Relaxed structures from a DFT study of the reaction GeH2* → Ge* + H2(g) (elimination from an adsorbed fragment; the group's H leaves with one of its own H atoms) bridging neighbouring atoms of two dimers in one row (Si and Si) on otherwise H-covered Si(001)-2×1

They can include metastable forms and reference structures, such as a clean host or a free molecule. Learned potentials proposed many of the starting structures, and made any amorphous part.

A slab (GeH48Si112), relaxed in r2SCAN+rVV10 with the first 64 atoms held:
161
Lattice="15.3748 0 0 0 15.3748 0 0 0 25" pbc="T T F"
H 1.922 0.789 6
H 5.766 0.789 6
H 9.609 0.789 6
H 13.453 0.789 6
H 1.922 3.055 6
H 5.766 3.055 6
H 9.609 3.055 6
H 13.453 3.055 6
H 1.922 4.633 6
H 5.766 4.633 6
H 9.609 4.633 6
H 13.453 4.633 6
H 1.922 6.899 6
H 5.766 6.899 6
H 9.609 6.899 6
H 13.453 6.899 6
H 1.922 8.476 6
H 5.766 8.476 6
H 9.609 8.476 6
H 13.453 8.476 6
H 1.922 10.742 6
H 5.766 10.742 6
H 9.609 10.742 6
H 13.453 10.742 6
H 1.922 12.32 6
H 5.766 12.32 6
H 9.609 12.32 6
H 13.453 12.32 6
H 1.922 14.586 6
H 5.766 14.586 6
H 9.609 14.586 6
H 13.453 14.586 6
Si 1.922 1.922 6.968
Si 5.766 1.922 6.968
Si 9.609 1.922 6.968
Si 13.453 1.922 6.968
Si 1.922 5.766 6.968
Si 5.766 5.766 6.968
Si 9.609 5.766 6.968
Si 13.453 5.766 6.968
Si 1.922 9.609 6.968
Si 5.766 9.609 6.968
Si 9.609 9.609 6.968
Si 13.453 9.609 6.968
Si 1.922 13.453 6.968
Si 5.766 13.453 6.968
Si 9.609 13.453 6.968
Si 13.453 13.453 6.968
Si 0 1.922 8.327
Si 3.844 1.922 8.327
Si 7.687 1.922 8.327
Si 11.531 1.922 8.327
Si 0 5.766 8.327
Si 3.844 5.766 8.327
Si 7.687 5.766 8.327
Si 11.531 5.766 8.327
Si 0 9.609 8.327
Si 3.844 9.609 8.327
Si 7.687 9.609 8.327
Si 11.531 9.609 8.327
Si 0 13.453 8.327
Si 3.844 13.453 8.327
Si 7.687 13.453 8.327
Si 11.531 13.453 8.327
Si 15.334 -0.001 9.688
Si 3.878 3.847 9.692
Si 7.652 3.846 9.692
Si 15.334 3.845 9.688
Si 11.544 3.85 9.701
Si 3.872 7.68 9.675
Si 7.656 7.683 9.676
Si 11.587 7.673 9.666
Si 15.349 7.685 9.682
Si 3.873 11.538 9.675
Si 7.656 11.535 9.676
Si 11.586 11.546 9.666
Si 15.349 11.533 9.682
Si 3.878 15.372 9.692
Si 7.652 15.372 9.692
Si 11.544 15.368 9.701
Si 9.631 7.647 10.914
Si 9.631 11.571 10.914
Si 1.917 0 10.959
Si 1.917 3.843 10.959
Si 9.587 3.862 10.998
Si 1.926 7.687 10.959
Si 1.926 11.532 10.959
Si 9.587 15.357 10.999
Si 13.441 3.846 11.135
Si 5.77 3.851 11.144
Si 5.758 7.67 11.107
Si 13.464 7.681 11.121
Si 5.759 11.549 11.107
Si 13.463 11.538 11.121
Si 5.77 15.368 11.144
Si 13.441 15.372 11.135
Si 9.719 9.609 12.115
Si 1.915 1.922 12.276
Si 9.594 1.922 12.293
Si 1.913 5.765 12.275
Si 9.569 5.797 12.335
Si 1.946 9.609 12.275
Si 9.569 13.421 12.335
Si 1.913 13.453 12.275
Si 5.762 1.922 12.538
Si 13.44 1.922 12.536
Si 13.439 5.771 12.54
Si 5.753 9.609 12.454
Si 13.487 9.609 12.505
Si 13.439 13.448 12.54
Si 5.77 5.778 12.558
Si 5.77 13.44 12.557
Si 7.873 9.609 13.465
Si 11.448 9.609 13.701
Si 0.101 1.922 13.77
Si 3.727 1.922 13.771
Si 7.786 1.922 13.79
Si 11.409 1.922 13.784
Si 0.103 5.768 13.772
Si 3.725 5.765 13.768
Si 11.406 5.781 13.796
Si 0.129 9.609 13.76
Si 3.762 9.609 13.771
Si 0.103 13.45 13.773
Si 11.405 13.437 13.796
Si 3.725 13.453 13.768
Si 7.763 5.835 13.887
Si 7.763 13.383 13.886
Si 0.711 -0.001 14.989
Si 3.119 0 14.99
Si 0.711 3.844 14.99
Si 3.119 3.844 14.99
Si 10.801 3.849 15.005
Si 8.39 3.852 15.024
Si 0.725 7.691 14.987
Si 3.134 7.689 14.987
Si 10.801 7.74 14.966
Si 8.4 7.892 14.972
Si 8.4 11.327 14.972
Si 0.725 11.527 14.987
Si 3.134 11.529 14.987
Si 10.801 11.478 14.966
Si 8.389 15.366 15.023
Si 10.801 15.369 15.005
H 0.176 -0.001 16.384
H 3.655 -0.001 16.384
H 7.88 0.037 16.426
H 11.339 0 16.398
H 0.175 3.844 16.383
H 3.655 3.846 16.384
H 7.88 3.805 16.427
H 11.34 3.844 16.398
H 0.19 7.701 16.38
H 3.668 7.685 16.382
H 11.344 7.793 16.356
H 11.344 11.426 16.356
H 0.19 11.516 16.381
H 3.668 11.534 16.382
H 6.122 9.61 16.601
Ge 7.66 9.609 16.581
H 8.152 9.61 18.037

A slab (GeH46Si112), relaxed in r2SCAN+rVV10 with the first 64 atoms held:
159
Lattice="15.3748 0 0 0 15.3748 0 0 0 25" pbc="T T F"
H 1.922 0.789 6
H 5.766 0.789 6
H 9.609 0.789 6
H 13.453 0.789 6
H 1.922 3.055 6
H 5.766 3.055 6
H 9.609 3.055 6
H 13.453 3.055 6
H 1.922 4.633 6
H 5.766 4.633 6
H 9.609 4.633 6
H 13.453 4.633 6
H 1.922 6.899 6
H 5.766 6.899 6
H 9.609 6.899 6
H 13.453 6.899 6
H 1.922 8.476 6
H 5.766 8.476 6
H 9.609 8.476 6
H 13.453 8.476 6
H 1.922 10.742 6
H 5.766 10.742 6
H 9.609 10.742 6
H 13.453 10.742 6
H 1.922 12.32 6
H 5.766 12.32 6
H 9.609 12.32 6
H 13.453 12.32 6
H 1.922 14.586 6
H 5.766 14.586 6
H 9.609 14.586 6
H 13.453 14.586 6
Si 1.922 1.922 6.968
Si 5.766 1.922 6.968
Si 9.609 1.922 6.968
Si 13.453 1.922 6.968
Si 1.922 5.766 6.968
Si 5.766 5.766 6.968
Si 9.609 5.766 6.968
Si 13.453 5.766 6.968
Si 1.922 9.609 6.968
Si 5.766 9.609 6.968
Si 9.609 9.609 6.968
Si 13.453 9.609 6.968
Si 1.922 13.453 6.968
Si 5.766 13.453 6.968
Si 9.609 13.453 6.968
Si 13.453 13.453 6.968
Si 0 1.922 8.327
Si 3.844 1.922 8.327
Si 7.687 1.922 8.327
Si 11.531 1.922 8.327
Si 0 5.766 8.327
Si 3.844 5.766 8.327
Si 7.687 5.766 8.327
Si 11.531 5.766 8.327
Si 0 9.609 8.327
Si 3.844 9.609 8.327
Si 7.687 9.609 8.327
Si 11.531 9.609 8.327
Si 0 13.453 8.327
Si 3.844 13.453 8.327
Si 7.687 13.453 8.327
Si 11.531 13.453 8.327
Si 15.342 0.001 9.684
Si 3.884 3.847 9.691
Si 7.656 3.845 9.69
Si 11.554 3.848 9.695
Si 15.342 3.843 9.684
Si 3.863 7.678 9.669
Si 7.658 7.686 9.68
Si 11.569 7.684 9.682
Si 15.346 7.685 9.68
Si 3.863 11.54 9.669
Si 7.658 11.532 9.68
Si 11.569 11.534 9.682
Si 15.346 11.533 9.68
Si 3.884 15.372 9.692
Si 7.656 15.373 9.69
Si 11.554 15.37 9.695
Si 1.924 0.001 10.958
Si 1.924 3.843 10.958
Si 9.598 3.857 10.986
Si 1.922 7.686 10.958
Si 9.614 7.674 10.957
Si 1.922 11.532 10.958
Si 9.614 11.545 10.957
Si 9.598 15.362 10.985
Si 13.453 0.001 11.127
Si 13.453 3.842 11.127
Si 5.776 3.851 11.144
Si 5.75 7.661 11.088
Si 13.462 7.681 11.119
Si 13.462 11.538 11.118
Si 5.75 11.558 11.088
Si 5.776 15.367 11.144
Si 9.697 9.609 12.242
Si 1.923 1.922 12.275
Si 9.603 1.922 12.286
Si 1.923 5.765 12.274
Si 9.587 5.786 12.321
Si 1.944 9.609 12.272
Si 9.588 13.433 12.321
Si 1.923 13.454 12.274
Si 5.716 9.609 12.408
Si 5.771 1.922 12.538
Si 13.45 1.922 12.532
Si 13.457 5.764 12.528
Si 13.499 9.609 12.501
Si 13.457 13.455 12.528
Si 5.778 5.781 12.553
Si 5.778 13.437 12.553
Si 7.757 9.61 13.549
Si 11.488 9.609 13.744
Si 0.11 1.922 13.768
Si 3.735 1.922 13.77
Si 7.798 1.922 13.786
Si 11.418 1.922 13.776
Si 0.113 5.767 13.769
Si 3.735 5.766 13.767
Si 11.43 5.766 13.776
Si 0.134 9.609 13.761
Si 3.763 9.609 13.764
Si 0.113 13.451 13.769
Si 3.735 13.452 13.767
Si 11.43 13.453 13.776
Si 7.785 5.838 13.861
Si 7.785 13.38 13.861
Si 0.72 0 14.988
Si 3.128 -0.001 14.988
Si 0.719 3.844 14.988
Si 3.128 3.845 14.988
Si 10.814 3.847 14.997
Si 8.403 3.857 15.012
Si 0.733 7.689 14.984
Si 3.143 7.691 14.984
Si 10.855 7.713 14.968
Si 8.461 7.824 15.02
Si 8.461 11.394 15.019
Si 0.734 11.529 14.984
Si 3.143 11.527 14.985
Si 10.855 11.506 14.968
Si 8.402 15.361 15.012
Si 10.814 15.372 14.997
Ge 7.084 9.609 15.979
H 0.185 -0.001 16.382
H 3.663 -0.001 16.382
H 7.892 0.025 16.415
H 11.355 0 16.389
H 0.184 3.845 16.381
H 3.664 3.846 16.382
H 7.892 3.818 16.415
H 11.355 3.845 16.389
H 0.198 7.697 16.377
H 3.675 7.691 16.379
H 11.389 7.731 16.362
H 0.198 11.52 16.378
H 3.676 11.528 16.379
H 11.389 11.488 16.362
